Relaxed structures: Pm-3m BaZrO3(100) on Pm-3m BaSnO3(100)

1 cell of BaZrO3(100) on 1 of BaSnO3(100), with [001] along [010]; the film is strained by −1.7% and −1.7% in the plane and +1.1% along its normal. The learned potential PET-MAD placed the film on the substrate, for up to three pairs of terminations. DFT then relaxed up to 6 Å on each side of the interface, with the rest of the substrate held and the rest of the film rigid, and the same atoms of each slab alone.

The interface (10 Ba, 30 O, 5 Sn and 5 Zr atoms), relaxed in r2SCAN+rVV10:
50
Lattice="4.1233 0 0 0 4.1233 0 0 0 53.76" pbc="T T F"
O 2.059 2.06 7.102
Ba 0.001 4.122 7.226
Sn 2.061 2.059 9.141
O 0 2.06 9.162
O 2.062 4.122 9.162
O 2.061 2.062 11.212
Ba 4.121 4.12 11.241
O 2.062 0 13.275
O 0 2.062 13.275
Sn 2.062 2.062 13.275
Ba 0 0 15.336
O 2.062 2.062 15.336
O 2.062 0 17.398
O 0 2.062 17.398
Sn 2.062 2.062 17.398
Ba 0 0 19.46
O 2.062 2.062 19.46
O 2.062 0 21.517
O 0 2.062 21.517
Sn 2.062 2.062 21.519
Ba 0 0.001 23.576
O 2.062 2.063 23.575
O 2.063 0.002 25.641
O 0.001 2.063 25.641
Sn 2.062 2.063 25.634
Ba 0.001 0.002 27.685
O 2.063 2.063 27.688
O 2.063 0.002 29.811
O 0.001 2.064 29.812
Zr 2.062 2.064 29.804
Ba 0.001 0.003 31.914
O 2.063 2.064 31.913
O 2.063 0.003 34.03
O 0.001 2.065 34.03
Zr 2.063 2.065 34.03
Ba 0.001 0.003 36.149
O 2.063 2.065 36.149
O 2.063 0.003 38.269
O 0.001 2.065 38.269
Zr 2.063 2.065 38.269
Ba 0.001 0.003 40.389
O 2.063 2.065 40.389
O 2.069 0.003 42.493
O 0.003 2.064 42.495
Zr 2.061 2.064 42.488
O 2.065 2.063 44.622
Ba 4.122 0.001 44.682
Zr 2.061 2.063 46.628
O 2.069 0 46.664
O 0.005 2.06 46.67

The strained slab of Pm-3m BaZrO3(100) alone (5 Ba, 15 O and 5 Zr atoms), relaxed in r2SCAN+rVV10:
25
Lattice="4.1233 0 0 0 4.1233 0 0 0 32" pbc="T T F"
O 2.063 2.067 6.512
Ba 0.003 0.006 6.633
O 2.065 0.004 8.602
O 0.003 2.063 8.602
Zr 2.064 2.067 8.575
O 2.065 2.067 10.736
Ba 0.002 0.007 10.759
O 2.065 0.006 12.847
O 0.003 2.068 12.847
Zr 2.065 2.068 12.847
Ba 0.003 0.006 14.967
O 2.065 2.068 14.967
O 2.065 0.006 17.087
O 0.003 2.068 17.087
Zr 2.065 2.068 17.087
Ba 0.003 0.006 19.206
O 2.065 2.068 19.206
O 2.071 0.006 21.31
O 0.005 2.068 21.312
Zr 2.063 2.067 21.305
O 2.067 2.066 23.44
Ba 0.001 0.005 23.499
Zr 2.063 2.066 25.446
O 2.07 0.003 25.482
O 0.006 2.064 25.487

The interface (10 Ba, 30 O, 5 Sn and 5 Zr atoms), relaxed in r2SCAN+rVV10:
50
Lattice="4.1233 0 0 0 4.1233 0 0 0 53.76" pbc="T T F"
O 4.122 2.059 7.05
O 2.064 4.122 7.05
Sn 2.06 2.06 7.069
Ba 4.122 4.12 9.041
O 2.062 2.061 9.095
O 0.001 2.061 11.151
Sn 2.062 2.06 11.156
O 2.064 4.122 11.151
Ba 0 0 13.211
O 2.062 2.062 13.211
O 2.062 0 15.273
O 0 2.062 15.273
Sn 2.062 2.062 15.273
Ba 0 0 17.334
O 2.062 2.062 17.334
O 2.062 0 19.396
O 0 2.062 19.396
Sn 2.062 2.062 19.396
Ba 4.122 0 21.453
O 2.062 2.062 21.453
O 2.062 0.001 23.518
O 0.001 2.062 23.518
Sn 2.062 2.063 23.512
Ba 0 0.001 25.562
O 2.062 2.063 25.566
O 2.063 0.002 27.689
O 0.001 2.063 27.689
Zr 2.062 2.064 27.683
Ba 0 0.001 29.791
O 2.063 2.064 29.791
O 2.063 0.003 31.911
O 0.001 2.064 31.91
Zr 2.062 2.065 31.91
Ba 0.001 0.003 34.024
O 2.063 2.065 34.024
O 2.063 0.003 36.144
O 0.001 2.065 36.144
Zr 2.063 2.065 36.144
Ba 0.001 0.003 38.264
O 2.063 2.065 38.264
O 2.063 0.003 40.383
O 0.001 2.065 40.383
Zr 2.063 2.065 40.383
Ba 0.001 0.002 42.472
O 2.063 2.064 42.491
O 2.057 0 44.632
O 4.121 2.057 44.632
Zr 2.061 2.063 44.654
Ba 0.005 0.004 46.595
O 2.055 2.06 46.715

The strained slab of Pm-3m BaZrO3(100) alone (5 Ba, 15 O and 5 Zr atoms), relaxed in r2SCAN+rVV10:
25
Lattice="4.1233 0 0 0 4.1233 0 0 0 32" pbc="T T F"
O 2.068 0.005 6.519
O 0.004 2.065 6.517
Zr 2.063 2.068 6.555
Ba 0.002 0.007 8.498
O 2.065 2.067 8.561
O 2.066 0.007 10.688
O 0.003 2.066 10.687
Zr 2.063 2.069 10.695
Ba 0.003 0.008 12.792
O 2.064 2.069 12.792
O 2.064 0.008 14.912
O 0.003 2.069 14.912
Zr 2.064 2.069 14.912
Ba 0.003 0.008 17.031
O 2.064 2.069 17.031
O 2.064 0.008 19.151
O 0.003 2.069 19.151
Zr 2.064 2.069 19.151
Ba 0.002 0.007 21.24
O 2.064 2.069 21.258
O 2.058 0.005 23.4
Zr 2.063 2.068 23.422
O 4.123 2.061 23.4
Ba 0.007 0.009 25.363
O 2.057 2.065 25.483

The interface (10 Ba, 30 O, 5 Sn and 5 Zr atoms), relaxed in r2SCAN+rVV10:
50
Lattice="4.1233 0 0 0 4.1233 0 0 0 53.76" pbc="T T F"
O 2.059 2.06 6.878
Ba 0.001 4.122 7.002
O 0 2.06 8.938
Sn 2.061 2.059 8.917
O 2.062 4.122 8.938
O 2.061 2.062 10.988
Ba 4.121 4.12 11.017
O 2.062 0 13.051
O 0 2.062 13.051
Sn 2.062 2.062 13.051
Ba 0 0 15.113
O 2.062 2.062 15.113
O 2.062 0 17.174
O 0 2.062 17.174
Sn 2.062 2.062 17.174
Ba 0 0 19.236
O 2.062 2.062 19.236
O 2.062 0.002 21.273
O 0.001 2.064 21.316
Sn 2.062 2.063 21.291
Ba 0.001 0.003 23.373
O 2.062 2.068 23.351
O 2.063 0.008 25.198
Sn 2.062 2.063 25.39
O 0.001 2.086 25.662
O 2.063 2.11 27.523
Zr 0.001 2.154 27.864
O 0.001 0.069 28.157
Ba 2.063 0.086 29.963
O 0.001 2.134 29.959
O 2.063 2.141 32.043
O 0.002 0.08 32.126
Zr 0.001 2.143 32.083
Ba 2.063 0.082 34.196
O 0.001 2.143 34.196
O 0.001 0.082 36.316
Zr 0.001 2.143 36.316
O 2.063 2.143 36.316
Ba 2.063 0.082 38.435
O 0.001 2.143 38.435
O 0.001 0.082 40.555
Zr 0.001 2.143 40.555
O 2.063 2.143 40.555
Ba 2.062 0.081 42.644
O 0.002 2.143 42.662
O 4.118 0.079 44.804
Zr 0 2.142 44.826
O 2.06 2.135 44.804
Ba 2.067 0.083 46.767
O 4.117 2.139 46.887
